Relaxed structures from a DFT study of these cases:
- a 2-atom Rh cluster on fluorinated α-Al2O3(0001), with 15.3 bridging F per nm²
- a single Rh adatom on fluorinated α-Al2O3(0001), with 15.3 bridging F per nm²
- a 3-atom Rh cluster on fluorinated α-Al2O3(0001), with 15.3 bridging F per nm²
- a 4-atom Rh cluster on fluorinated α-Al2O3(0001), with 15.3 bridging F per nm²
- a 5-atom Rh cluster on fluorinated α-Al2O3(0001), with 15.3 bridging F per nm²
- a 6-atom Rh cluster on fluorinated α-Al2O3(0001), with 15.3 bridging F per nm²

They can include metastable forms and reference structures, such as a clean host or a free molecule. Learned potentials proposed many of the starting structures, and made any amorphous part.

A slab (Al42F42O42Rh6, net moment 10 μB), relaxed in r2SCAN+rVV10 with the first 28 atoms held:
132
Lattice="12.5758 0 0 -6.2879 10.891 0 0 0 24.8" pbc="T T F"
F 10.911 0.64 2
F 1.388 1.123 2
F 3.873 1.349 2
F 6.419 2.195 2
F 9.472 2.679 2
F -0.618 2.905 2
F 1.928 3.751 2
F 4.981 4.235 2
F 7.466 4.461 2
F -2.564 5.307 2
F 0.489 5.791 2
F 2.975 6.017 2
F 5.521 6.863 2
F -4.002 7.347 2
F -1.516 7.573 2
F 1.03 8.419 2
F 4.082 8.903 2
F 6.568 9.129 2
F -3.462 9.975 2
F -0.409 10.458 2
F 2.077 10.684 2
Al 5.39 1.037 2.824
Al 0.899 2.593 2.824
Al 8.984 4.149 2.824
Al 4.492 5.705 2.824
Al 0.001 7.261 2.824
Al -4.49 8.817 2.824
Al 3.594 10.373 2.824
Al 2.695 0.519 3.151
Al 10.781 2.074 3.151
Al 6.288 3.63 3.15
Al 1.797 5.186 3.15
Al -2.693 6.742 3.151
Al 5.391 8.299 3.151
Al 0.899 9.854 3.151
O 4.28 0.076 4.065
O 6.778 0.557 4.066
O 9.605 0.924 4.065
O -0.211 1.631 4.065
O 2.287 2.112 4.065
O 5.113 2.479 4.066
O 7.873 3.188 4.066
O 10.371 3.668 4.066
O 0.622 4.036 4.065
O 3.382 4.744 4.064
O 5.88 5.223 4.066
O 8.707 5.591 4.066
O -1.109 6.299 4.066
O 1.389 6.78 4.065
O 4.215 7.147 4.066
O 6.975 7.855 4.065
O -3.103 8.335 4.066
O -0.276 8.703 4.065
O 2.484 9.411 4.065
O 4.982 9.892 4.065
O -4.767 10.258 4.066
Al 0.001 0 4.883
Al 8.086 1.555 4.879
Al 3.592 3.112 4.881
Al -0.896 4.667 4.882
Al 7.187 6.223 4.88
Al 2.696 7.78 4.882
Al -1.795 9.336 4.88
Al 5.39 1.037 5.425
Al 0.9 2.592 5.426
Al 8.985 4.148 5.424
Al 4.49 5.707 5.424
Al 0.004 7.26 5.424
Al -4.492 8.818 5.425
Al 3.595 10.371 5.425
O 8.361 0.112 6.24
O 11.19 0.481 6.239
O 1.113 0.96 6.241
O 3.871 1.669 6.242
O 6.699 2.038 6.243
O 9.194 2.516 6.242
O -0.621 3.225 6.238
O 2.206 3.594 6.241
O 4.703 4.073 6.238
O 7.466 4.78 6.244
O -2.284 5.15 6.241
O 0.212 5.63 6.244
O 2.971 6.337 6.241
O 5.799 6.704 6.242
O 8.298 7.183 6.241
O -1.516 7.894 6.239
O 1.308 8.261 6.241
O 3.807 8.739 6.241
O 6.565 9.448 6.241
O -3.183 9.816 6.242
O -0.684 10.297 6.241
Al 6.281 3.631 7.147
Al -2.688 6.747 7.145
Al 2.695 0.518 7.166
Al 10.783 2.071 7.16
Al 1.798 5.187 7.167
Al 5.389 8.3 7.167
Al 0.899 9.851 7.165
Al 0.002 -0.001 7.48
Al 8.09 1.547 7.473
Al 3.591 3.111 7.479
Al -0.895 4.666 7.48
Al 7.18 6.226 7.478
Al 2.696 7.779 7.479
Al -1.795 9.337 7.477
F 7.053 0.402 8.31
F 9.603 1.236 8.306
F -0.481 1.473 8.306
F 2.563 1.956 8.31
F 5.114 2.795 8.305
F 7.597 3.023 8.314
F -1.934 3.509 8.296
F 0.62 4.351 8.309
F 3.112 4.583 8.308
F 6.157 5.06 8.305
F 8.709 5.91 8.302
F -1.389 6.138 8.312
F 1.663 6.625 8.309
F 4.212 7.462 8.308
F 6.705 7.696 8.309
F -2.826 8.176 8.306
F -0.281 9.019 8.31
F 2.21 9.25 8.309
F 5.256 9.737 8.309
F -4.77 10.573 8.309
F -2.28 10.805 8.31
Rh 7.603 3.69 10.83
Rh 9.25 5.597 10.857
Rh 10.073 3.24 11.338
Rh 7.487 5.415 12.658
Rh 8.317 3.068 13.149
Rh -2.635 4.961 13.18

A slab (Al42F42O42Rh6, net moment 10 μB), relaxed in r2SCAN+rVV10 with the first 28 atoms held:
132
Lattice="12.5758 0 0 -6.2879 10.891 0 0 0 24.8" pbc="T T F"
F 10.911 0.64 2
F 1.388 1.123 2
F 3.873 1.349 2
F 6.419 2.195 2
F 9.472 2.679 2
F -0.618 2.905 2
F 1.928 3.751 2
F 4.981 4.235 2
F 7.466 4.461 2
F -2.564 5.307 2
F 0.489 5.791 2
F 2.975 6.017 2
F 5.521 6.863 2
F -4.002 7.347 2
F -1.516 7.573 2
F 1.03 8.419 2
F 4.082 8.903 2
F 6.568 9.129 2
F -3.462 9.975 2
F -0.409 10.458 2
F 2.077 10.684 2
Al 5.39 1.037 2.824
Al 0.899 2.593 2.824
Al 8.984 4.149 2.824
Al 4.492 5.705 2.824
Al 0.001 7.261 2.824
Al -4.49 8.817 2.824
Al 3.594 10.373 2.824
Al 2.696 0.519 3.151
Al 10.78 2.075 3.151
Al 6.288 3.63 3.151
Al 1.797 5.186 3.151
Al -2.694 6.742 3.151
Al 5.39 8.298 3.151
Al 0.899 9.853 3.151
O 4.28 0.076 4.065
O 6.778 0.556 4.065
O 9.605 0.924 4.066
O -0.212 1.632 4.066
O 2.286 2.112 4.066
O 5.113 2.479 4.065
O 7.873 3.188 4.066
O 10.371 3.668 4.066
O 0.622 4.035 4.064
O 3.382 4.744 4.065
O 5.88 5.224 4.065
O 8.706 5.591 4.065
O -1.11 6.3 4.065
O 1.388 6.779 4.065
O 4.215 7.147 4.066
O 6.975 7.855 4.066
O -3.103 8.336 4.065
O -0.277 8.703 4.065
O 2.483 9.412 4.066
O 4.981 9.892 4.066
O -4.768 10.259 4.065
Al 0.002 0 4.88
Al 8.084 1.555 4.878
Al 3.594 3.112 4.883
Al -0.896 4.669 4.881
Al 7.187 6.223 4.88
Al 2.695 7.779 4.882
Al -1.796 9.335 4.883
Al 5.388 1.038 5.425
Al 0.902 2.594 5.424
Al 8.983 4.15 5.425
Al 4.49 5.703 5.424
Al 0 7.261 5.425
Al -4.489 8.816 5.425
Al 3.592 10.371 5.424
O 8.362 0.116 6.242
O 11.187 0.481 6.244
O 1.111 0.962 6.243
O 3.87 1.67 6.241
O 6.696 2.039 6.24
O 9.196 2.515 6.242
O -0.619 3.227 6.238
O 2.207 3.595 6.241
O 4.705 4.072 6.241
O 7.463 4.78 6.241
O -2.285 5.149 6.242
O 0.214 5.628 6.24
O 2.974 6.337 6.244
O 5.799 6.702 6.239
O 8.297 7.184 6.241
O -1.52 7.893 6.241
O 1.308 8.261 6.238
O 3.807 8.739 6.241
O 6.565 9.449 6.241
O -3.184 9.817 6.241
O -0.686 10.296 6.239
Al 10.785 2.082 7.144
Al 5.392 8.292 7.148
Al 2.697 0.519 7.166
Al 6.286 3.632 7.164
Al 1.797 5.186 7.166
Al -2.694 6.743 7.165
Al 0.894 9.853 7.159
Al 0.006 0.002 7.478
Al 8.075 1.557 7.473
Al 3.593 3.112 7.479
Al -0.896 4.671 7.479
Al 7.189 6.222 7.477
Al 2.693 7.778 7.48
Al -1.797 9.335 7.48
F 7.051 0.401 8.307
F 9.601 1.246 8.311
F -0.492 1.473 8.305
F 2.561 1.957 8.308
F 5.111 2.797 8.308
F 7.602 3.027 8.309
F -1.931 3.509 8.303
F 0.618 4.349 8.307
F 3.111 4.583 8.308
F 6.156 5.07 8.309
F 8.702 5.908 8.309
F -1.384 6.138 8.31
F 1.662 6.624 8.309
F 4.214 7.468 8.311
F 6.699 7.695 8.307
F -2.83 8.18 8.308
F -0.279 9.018 8.305
F 2.21 9.257 8.296
F 5.259 9.728 8.303
F -4.771 10.573 8.308
F -2.279 10.807 8.308
Rh 10.269 0.918 10.776
Rh 4.649 9.383 10.946
Rh 2.221 10.002 11.285
Rh 11.671 0.156 12.709
Rh 9.244 0.768 13.056
Rh 3.63 9.259 13.234

A slab (Al42F42O42Rh6, net moment 10 μB), relaxed in r2SCAN+rVV10 with the first 28 atoms held:
132
Lattice="12.5758 0 0 -6.2879 10.891 0 0 0 24.8" pbc="T T F"
F 10.911 0.64 2
F 1.388 1.123 2
F 3.873 1.349 2
F 6.419 2.195 2
F 9.472 2.679 2
F -0.618 2.905 2
F 1.928 3.751 2
F 4.981 4.235 2
F 7.466 4.461 2
F -2.564 5.307 2
F 0.489 5.791 2
F 2.975 6.017 2
F 5.521 6.863 2
F -4.002 7.347 2
F -1.516 7.573 2
F 1.03 8.419 2
F 4.082 8.903 2
F 6.568 9.129 2
F -3.462 9.975 2
F -0.409 10.458 2
F 2.077 10.684 2
Al 5.39 1.037 2.824
Al 0.899 2.593 2.824
Al 8.984 4.149 2.824
Al 4.492 5.705 2.824
Al 0.001 7.261 2.824
Al -4.49 8.817 2.824
Al 3.594 10.373 2.824
Al 2.696 0.518 3.151
Al 10.78 2.074 3.15
Al 6.289 3.631 3.15
Al 1.797 5.186 3.151
Al -2.694 6.743 3.151
Al 5.39 8.298 3.15
Al 0.899 9.854 3.151
O 4.28 0.076 4.065
O 6.778 0.557 4.065
O 9.605 0.924 4.066
O -0.211 1.632 4.066
O 2.286 2.112 4.065
O 5.113 2.48 4.066
O 7.873 3.188 4.066
O 10.371 3.667 4.065
O 0.622 4.035 4.066
O 3.381 4.744 4.064
O 5.88 5.225 4.065
O 8.706 5.591 4.065
O -1.11 6.3 4.065
O 1.388 6.78 4.065
O 4.215 7.147 4.065
O 6.974 7.856 4.064
O -3.103 8.336 4.065
O -0.276 8.703 4.065
O 2.484 9.412 4.065
O 4.981 9.892 4.065
O -4.768 10.259 4.065
Al 0.002 -0.001 4.882
Al 8.086 1.555 4.88
Al 3.593 3.112 4.88
Al -0.898 4.669 4.878
Al 7.187 6.226 4.881
Al 2.695 7.78 4.882
Al -1.796 9.335 4.883
Al 5.39 1.036 5.425
Al 0.9 2.593 5.425
Al 8.984 4.151 5.424
Al 4.491 5.708 5.423
Al 0.001 7.262 5.425
Al -4.49 8.817 5.425
Al 3.594 10.37 5.424
O 8.363 0.113 6.241
O 11.19 0.48 6.239
O 1.112 0.961 6.242
O 3.871 1.67 6.241
O 6.699 2.038 6.242
O 9.196 2.519 6.244
O -0.622 3.226 6.244
O 2.206 3.594 6.242
O 4.702 4.075 6.239
O 7.462 4.78 6.24
O -2.283 5.148 6.241
O 0.216 5.628 6.239
O 2.972 6.337 6.241
O 5.799 6.703 6.244
O 8.298 7.184 6.238
O -1.519 7.893 6.24
O 1.308 8.261 6.241
O 3.808 8.739 6.241
O 6.565 9.448 6.241
O -3.183 9.818 6.241
O -0.684 10.296 6.241
Al 6.281 3.633 7.142
Al 2.696 0.518 7.166
Al 10.784 2.068 7.15
Al 1.8 5.188 7.165
Al -2.693 6.745 7.162
Al 5.391 8.298 7.167
Al 0.898 9.852 7.167
Al 8.088 1.547 7.477
Al 3.592 3.111 7.477
Al -0.892 4.676 7.472
Al 7.188 6.226 7.479
Al 2.696 7.78 7.479
Al -1.796 9.335 7.481
Al -6.286 10.889 7.479
F 7.051 0.403 8.308
F 9.608 1.244 8.305
F -0.485 1.474 8.307
F 2.563 1.957 8.311
F 5.115 2.8 8.305
F 7.601 3.033 8.3
F -1.926 3.514 8.314
F 0.618 4.35 8.309
F 3.112 4.581 8.31
F 6.161 5.061 8.311
F 8.708 5.902 8.295
F -1.378 6.141 8.306
F 1.665 6.623 8.309
F 4.211 7.462 8.309
F 6.703 7.695 8.31
F -2.83 8.181 8.306
F -0.28 9.017 8.309
F 2.212 9.251 8.308
F 5.256 9.738 8.309
F -4.771 10.577 8.311
F -2.279 10.808 8.308
Rh 7.603 3.633 10.801
Rh 10.111 3.35 10.877
Rh 9.07 5.57 11.562
Rh 8.648 2.09 12.509
Rh 7.619 4.304 13.209
Rh 10.097 4.029 13.284

A slab (Al42F42O42Rh6, net moment 10 μB), relaxed in r2SCAN+rVV10 with the first 28 atoms held:
132
Lattice="12.5758 0 0 -6.2879 10.891 0 0 0 24.8" pbc="T T F"
F 10.911 0.64 2
F 1.388 1.123 2
F 3.873 1.349 2
F 6.419 2.195 2
F 9.472 2.679 2
F -0.618 2.905 2
F 1.928 3.751 2
F 4.981 4.235 2
F 7.466 4.461 2
F -2.564 5.307 2
F 0.489 5.791 2
F 2.975 6.017 2
F 5.521 6.863 2
F -4.002 7.347 2
F -1.516 7.573 2
F 1.03 8.419 2
F 4.082 8.903 2
F 6.568 9.129 2
F -3.462 9.975 2
F -0.409 10.458 2
F 2.077 10.684 2
Al 5.39 1.037 2.824
Al 0.899 2.593 2.824
Al 8.984 4.149 2.824
Al 4.492 5.705 2.824
Al 0.001 7.261 2.824
Al -4.49 8.817 2.824
Al 3.594 10.373 2.824
Al 2.696 0.518 3.151
Al 10.78 2.075 3.151
Al 6.289 3.631 3.151
Al 1.797 5.187 3.151
Al -2.694 6.742 3.151
Al 5.39 8.298 3.151
Al 0.899 9.854 3.151
O 4.28 0.076 4.066
O 6.778 0.557 4.065
O 9.604 0.924 4.065
O -0.211 1.632 4.066
O 2.287 2.112 4.066
O 5.113 2.479 4.066
O 7.873 3.188 4.064
O 10.372 3.669 4.065
O 0.622 4.035 4.065
O 3.382 4.744 4.065
O 5.879 5.223 4.065
O 8.706 5.592 4.065
O -1.11 6.3 4.065
O 1.389 6.781 4.065
O 4.215 7.147 4.065
O 6.975 7.855 4.065
O -3.103 8.335 4.064
O -0.276 8.703 4.065
O 2.483 9.412 4.066
O 4.982 9.892 4.064
O -4.768 10.259 4.066
Al 0 -0.001 4.88
Al 8.085 1.556 4.881
Al 3.593 3.113 4.879
Al -0.897 4.67 4.881
Al 7.187 6.223 4.882
Al 2.696 7.78 4.883
Al -1.795 9.334 4.881
Al 5.392 1.037 5.424
Al 0.899 2.595 5.424
Al 8.983 4.151 5.424
Al 4.493 5.707 5.425
Al 0.001 7.262 5.425
Al -4.492 8.813 5.423
Al 3.593 10.371 5.425
O 8.363 0.115 6.242
O 11.189 0.482 6.239
O 1.113 0.962 6.242
O 3.87 1.671 6.243
O 6.698 2.039 6.241
O 9.195 2.519 6.24
O -0.622 3.227 6.239
O 2.208 3.591 6.243
O 4.707 4.072 6.24
O 7.464 4.781 6.241
O -2.285 5.147 6.245
O 0.214 5.629 6.237
O 2.972 6.338 6.239
O 5.8 6.706 6.241
O 8.299 7.183 6.24
O -1.52 7.892 6.24
O 1.308 8.261 6.241
O 3.807 8.74 6.241
O 6.568 9.45 6.243
O -3.183 9.813 6.239
O -0.685 10.297 6.242
Al 2.699 0.511 7.14
Al 10.776 2.077 7.148
Al 6.292 3.631 7.164
Al 1.799 5.19 7.16
Al -2.694 6.742 7.165
Al 5.39 8.297 7.166
Al 0.9 9.854 7.164
Al 8.085 1.555 7.477
Al 3.601 3.121 7.473
Al -0.895 4.671 7.478
Al 7.187 6.224 7.479
Al 2.696 7.78 7.48
Al -1.794 9.333 7.478
Al 6.286 10.886 7.477
F 7.055 0.402 8.309
F 9.605 1.246 8.307
F -0.486 1.478 8.294
F 2.562 1.956 8.309
F 5.11 2.792 8.307
F 7.603 3.027 8.308
F -1.924 3.51 8.314
F 0.625 4.349 8.295
F 3.112 4.586 8.306
F 6.157 5.067 8.308
F 8.703 5.906 8.308
F -1.382 6.14 8.309
F 1.661 6.625 8.304
F 4.212 7.461 8.307
F 6.704 7.696 8.307
F -2.83 8.183 8.306
F -0.28 9.022 8.31
F 2.212 9.252 8.307
F 5.254 9.736 8.306
F -4.766 10.582 8.305
F -2.286 10.809 8.303
Rh 1.779 1.522 10.72
Rh -0.556 2.402 11.051
Rh 1.407 3.951 11.462
Rh 0.388 0.669 12.632
Rh 2.35 2.22 13.052
Rh 0.032 3.079 13.392

A slab (Al42F42O42Rh6, net moment 8 μB), relaxed in r2SCAN+rVV10 with the first 28 atoms held:
132
Lattice="12.5758 0 0 -6.2879 10.891 0 0 0 24.8" pbc="T T F"
F 10.911 0.64 2
F 1.388 1.123 2
F 3.873 1.349 2
F 6.419 2.195 2
F 9.472 2.679 2
F -0.618 2.905 2
F 1.928 3.751 2
F 4.981 4.235 2
F 7.466 4.461 2
F -2.564 5.307 2
F 0.489 5.791 2
F 2.975 6.017 2
F 5.521 6.863 2
F -4.002 7.347 2
F -1.516 7.573 2
F 1.03 8.419 2
F 4.082 8.903 2
F 6.568 9.129 2
F -3.462 9.975 2
F -0.409 10.458 2
F 2.077 10.684 2
Al 5.39 1.037 2.824
Al 0.899 2.593 2.824
Al 8.984 4.149 2.824
Al 4.492 5.705 2.824
Al 0.001 7.261 2.824
Al -4.49 8.817 2.824
Al 3.594 10.373 2.824
Al 2.696 0.519 3.153
Al 10.781 2.074 3.152
Al 6.289 3.631 3.152
Al 1.797 5.186 3.152
Al -2.694 6.743 3.152
Al 5.391 8.298 3.152
Al 0.899 9.854 3.152
O 4.279 0.077 4.066
O 6.778 0.557 4.065
O 9.606 0.924 4.065
O -0.212 1.632 4.066
O 2.286 2.112 4.066
O 5.113 2.48 4.066
O 7.873 3.188 4.066
O 10.371 3.668 4.066
O 0.622 4.035 4.065
O 3.381 4.744 4.066
O 5.88 5.223 4.066
O 8.707 5.591 4.067
O -1.11 6.3 4.065
O 1.388 6.779 4.065
O 4.215 7.147 4.066
O 6.975 7.856 4.066
O -3.103 8.336 4.066
O -0.277 8.703 4.066
O 2.484 9.412 4.065
O 4.982 9.892 4.066
O -4.767 10.259 4.067
Al 0.002 -0.001 4.883
Al 8.086 1.556 4.878
Al 3.593 3.112 4.881
Al -0.897 4.668 4.878
Al 7.187 6.224 4.882
Al 2.696 7.779 4.882
Al -1.796 9.336 4.884
Al 5.388 1.041 5.424
Al 0.898 2.591 5.425
Al 8.983 4.149 5.426
Al 4.494 5.706 5.426
Al 0 7.261 5.424
Al -4.49 8.816 5.427
Al 3.597 10.371 5.424
O 8.362 0.117 6.234
O 11.188 0.481 6.244
O 1.112 0.961 6.243
O 3.869 1.671 6.243
O 6.696 2.039 6.243
O 9.197 2.517 6.243
O -0.621 3.222 6.243
O 2.204 3.594 6.24
O 4.705 4.073 6.243
O 7.464 4.779 6.243
O -2.285 5.15 6.244
O 0.212 5.625 6.238
O 2.973 6.336 6.241
O 5.802 6.705 6.242
O 8.3 7.183 6.242
O -1.518 7.892 6.243
O 1.312 8.262 6.234
O 3.81 8.74 6.242
O 6.565 9.447 6.244
O -3.184 9.817 6.245
O -0.687 10.299 6.237
Al 0.899 9.856 7.136
Al 2.696 0.52 7.166
Al 10.779 2.072 7.163
Al 6.288 3.632 7.165
Al 1.797 5.184 7.154
Al -2.694 6.744 7.163
Al 5.393 8.296 7.168
Al 8.084 1.557 7.474
Al 3.593 3.114 7.478
Al -0.898 4.662 7.471
Al 7.189 6.223 7.479
Al 2.704 7.779 7.483
Al -1.8 9.337 7.487
Al 6.288 10.888 7.48
F 7.058 0.396 8.308
F 9.596 1.24 8.312
F -0.487 1.467 8.313
F 2.562 1.961 8.312
F 5.107 2.801 8.313
F 7.598 3.022 8.314
F -1.926 3.511 8.312
F 0.614 4.358 8.314
F 3.102 4.585 8.308
F 6.161 5.068 8.313
F 8.706 5.907 8.311
F -1.376 6.132 8.315
F 1.643 6.63 8.287
F 4.217 7.457 8.307
F 6.706 7.692 8.312
F -2.826 8.175 8.309
F -0.268 9.012 8.284
F 2.219 9.267 8.29
F 5.259 9.735 8.316
F -4.772 10.579 8.314
F -2.279 10.81 8.31
Rh 0.289 7.141 10.828
Rh 1.149 9.309 10.989
Rh 2.247 6.307 11.841
Rh -1.614 7.822 12.032
Rh 3.113 8.457 11.97
Rh -0.771 9.977 12.173

A slab (Al42F42O42Rh6, net moment 12 μB), relaxed in r2SCAN+rVV10 with the first 28 atoms held:
132
Lattice="12.5758 0 0 -6.2879 10.891 0 0 0 24.8" pbc="T T F"
F 10.911 0.64 2
F 1.388 1.123 2
F 3.873 1.349 2
F 6.419 2.195 2
F 9.472 2.679 2
F -0.618 2.905 2
F 1.928 3.751 2
F 4.981 4.235 2
F 7.466 4.461 2
F -2.564 5.307 2
F 0.489 5.791 2
F 2.975 6.017 2
F 5.521 6.863 2
F -4.002 7.347 2
F -1.516 7.573 2
F 1.03 8.419 2
F 4.082 8.903 2
F 6.568 9.129 2
F -3.462 9.975 2
F -0.409 10.458 2
F 2.077 10.684 2
Al 5.39 1.037 2.824
Al 0.899 2.593 2.824
Al 8.984 4.149 2.824
Al 4.492 5.705 2.824
Al 0.001 7.261 2.824
Al -4.49 8.817 2.824
Al 3.594 10.373 2.824
Al 2.696 0.519 3.153
Al 10.78 2.075 3.152
Al 6.288 3.631 3.152
Al 1.797 5.186 3.152
Al -2.694 6.743 3.152
Al 5.39 8.298 3.152
Al 0.899 9.853 3.152
O 4.28 0.075 4.065
O 6.778 0.556 4.066
O 9.604 0.924 4.066
O -0.211 1.631 4.066
O 2.287 2.112 4.066
O 5.113 2.479 4.066
O 7.873 3.188 4.066
O 10.372 3.668 4.066
O 0.622 4.036 4.065
O 3.382 4.744 4.066
O 5.88 5.224 4.065
O 8.707 5.591 4.066
O -1.11 6.3 4.066
O 1.388 6.779 4.065
O 4.215 7.147 4.066
O 6.975 7.856 4.066
O -3.103 8.336 4.066
O -0.277 8.703 4.066
O 2.483 9.412 4.067
O 4.981 9.892 4.066
O -4.767 10.259 4.066
Al 0.002 0 4.88
Al 8.084 1.556 4.879
Al 3.595 3.112 4.884
Al -0.896 4.669 4.881
Al 7.187 6.223 4.882
Al 2.695 7.778 4.882
Al -1.796 9.335 4.883
Al 5.388 1.038 5.425
Al 0.904 2.594 5.424
Al 8.983 4.151 5.426
Al 4.491 5.703 5.425
Al 0 7.261 5.426
Al -4.489 8.817 5.426
Al 3.592 10.372 5.424
O 8.361 0.115 6.243
O 11.188 0.483 6.242
O 1.111 0.963 6.244
O 3.87 1.669 6.242
O 6.696 2.038 6.242
O 9.197 2.515 6.241
O -0.618 3.226 6.237
O 2.207 3.594 6.241
O 4.706 4.072 6.241
O 7.463 4.78 6.242
O -2.285 5.15 6.242
O 0.214 5.629 6.242
O 2.973 6.336 6.242
O 5.8 6.704 6.238
O 8.298 7.185 6.242
O -1.519 7.892 6.243
O 1.308 8.262 6.24
O 3.807 8.74 6.241
O 6.564 9.449 6.242
O -3.184 9.818 6.242
O -0.685 10.296 6.241
Al 10.786 2.083 7.139
Al 5.391 8.291 7.149
Al 2.697 0.519 7.167
Al 6.287 3.633 7.165
Al 1.798 5.186 7.166
Al -2.694 6.743 7.166
Al 0.895 9.853 7.159
Al 0.006 0.003 7.478
Al 8.074 1.558 7.474
Al 3.594 3.112 7.481
Al -0.897 4.671 7.48
Al 7.188 6.223 7.48
Al 2.694 7.777 7.481
Al -1.797 9.335 7.481
F 7.052 0.401 8.308
F 9.604 1.243 8.309
F -0.495 1.47 8.31
F 2.563 1.957 8.309
F 5.111 2.796 8.308
F 7.602 3.025 8.31
F -1.928 3.507 8.304
F 0.617 4.35 8.308
F 3.109 4.582 8.31
F 6.157 5.07 8.31
F 8.702 5.91 8.311
F -1.383 6.138 8.311
F 1.663 6.624 8.309
F 4.215 7.466 8.308
F 6.7 7.697 8.305
F -2.827 8.18 8.31
F -0.28 9.02 8.308
F 2.21 9.253 8.302
F 5.257 9.732 8.307
F -4.773 10.576 8.311
F -2.28 10.806 8.31
Rh 10.198 1.015 10.784
Rh 4.662 9.449 11.008
Rh 2.268 10.02 11.334
Rh 11.573 0.211 12.731
Rh 9.181 0.786 13.054
Rh 3.644 9.236 13.289

A slab (Al42F42O42Rh6, net moment 12 μB), relaxed in r2SCAN+rVV10 with the first 28 atoms held:
132
Lattice="12.5758 0 0 -6.2879 10.891 0 0 0 24.8" pbc="T T F"
F 10.911 0.64 2
F 1.388 1.123 2
F 3.873 1.349 2
F 6.419 2.195 2
F 9.472 2.679 2
F -0.618 2.905 2
F 1.928 3.751 2
F 4.981 4.235 2
F 7.466 4.461 2
F -2.564 5.307 2
F 0.489 5.791 2
F 2.975 6.017 2
F 5.521 6.863 2
F -4.002 7.347 2
F -1.516 7.573 2
F 1.03 8.419 2
F 4.082 8.903 2
F 6.568 9.129 2
F -3.462 9.975 2
F -0.409 10.458 2
F 2.077 10.684 2
Al 5.39 1.037 2.824
Al 0.899 2.593 2.824
Al 8.984 4.149 2.824
Al 4.492 5.705 2.824
Al 0.001 7.261 2.824
Al -4.49 8.817 2.824
Al 3.594 10.373 2.824
Al 2.695 0.519 3.153
Al 10.781 2.074 3.152
Al 6.288 3.63 3.151
Al 1.797 5.186 3.152
Al -2.693 6.743 3.152
Al 5.39 8.299 3.152
Al 0.899 9.854 3.152
O 4.28 0.076 4.066
O 6.778 0.556 4.066
O 9.605 0.924 4.066
O -0.211 1.632 4.066
O 2.287 2.112 4.066
O 5.113 2.48 4.066
O 7.873 3.188 4.066
O 10.371 3.668 4.066
O 0.622 4.036 4.065
O 3.381 4.744 4.065
O 5.88 5.224 4.066
O 8.706 5.591 4.066
O -1.11 6.299 4.066
O 1.389 6.78 4.066
O 4.215 7.147 4.066
O 6.975 7.856 4.066
O -3.103 8.335 4.066
O -0.276 8.703 4.065
O 2.483 9.412 4.066
O 4.982 9.891 4.065
O -4.768 10.259 4.066
Al 0.001 0 4.883
Al 8.085 1.555 4.879
Al 3.592 3.112 4.881
Al -0.896 4.668 4.882
Al 7.187 6.224 4.879
Al 2.695 7.78 4.883
Al -1.795 9.335 4.882
Al 5.389 1.036 5.426
Al 0.899 2.593 5.426
Al 8.985 4.148 5.424
Al 4.489 5.708 5.424
Al 0.004 7.261 5.424
Al -4.491 8.818 5.426
Al 3.594 10.371 5.426
O 8.361 0.111 6.241
O 11.189 0.482 6.24
O 1.112 0.961 6.242
O 3.87 1.669 6.242
O 6.699 2.039 6.242
O 9.195 2.516 6.243
O -0.621 3.225 6.24
O 2.206 3.594 6.242
O 4.703 4.074 6.237
O 7.464 4.779 6.242
O -2.286 5.15 6.241
O 0.213 5.629 6.242
O 2.971 6.337 6.241
O 5.798 6.705 6.243
O 8.298 7.183 6.241
O -1.518 7.894 6.238
O 1.308 8.262 6.241
O 3.807 8.74 6.242
O 6.565 9.447 6.242
O -3.184 9.817 6.242
O -0.684 10.296 6.242
Al 6.279 3.631 7.139
Al -2.688 6.747 7.147
Al 2.695 0.518 7.166
Al 10.783 2.072 7.158
Al 1.798 5.187 7.166
Al 5.389 8.3 7.167
Al 0.897 9.851 7.166
Al 0.002 0 7.481
Al 8.09 1.545 7.474
Al 3.591 3.111 7.481
Al -0.895 4.668 7.481
Al 7.181 6.227 7.478
Al 2.695 7.779 7.481
Al -1.796 9.337 7.48
F 7.053 0.403 8.309
F 9.603 1.241 8.308
F -0.485 1.471 8.308
F 2.563 1.956 8.311
F 5.114 2.799 8.304
F 7.598 3.026 8.31
F -1.93 3.51 8.302
F 0.619 4.352 8.31
F 3.112 4.582 8.309
F 6.161 5.059 8.309
F 8.705 5.909 8.308
F -1.388 6.14 8.308
F 1.665 6.624 8.309
F 4.211 7.464 8.309
F 6.702 7.693 8.311
F -2.828 8.176 8.305
F -0.282 9.019 8.309
F 2.21 9.25 8.309
F 5.258 9.737 8.31
F -4.771 10.576 8.31
F -2.281 10.805 8.31
Rh 7.53 3.611 10.804
Rh 9.204 5.566 10.964
Rh 10.006 3.245 11.346
Rh 7.487 5.256 12.711
Rh 8.281 2.935 13.087
Rh -2.632 4.882 13.258
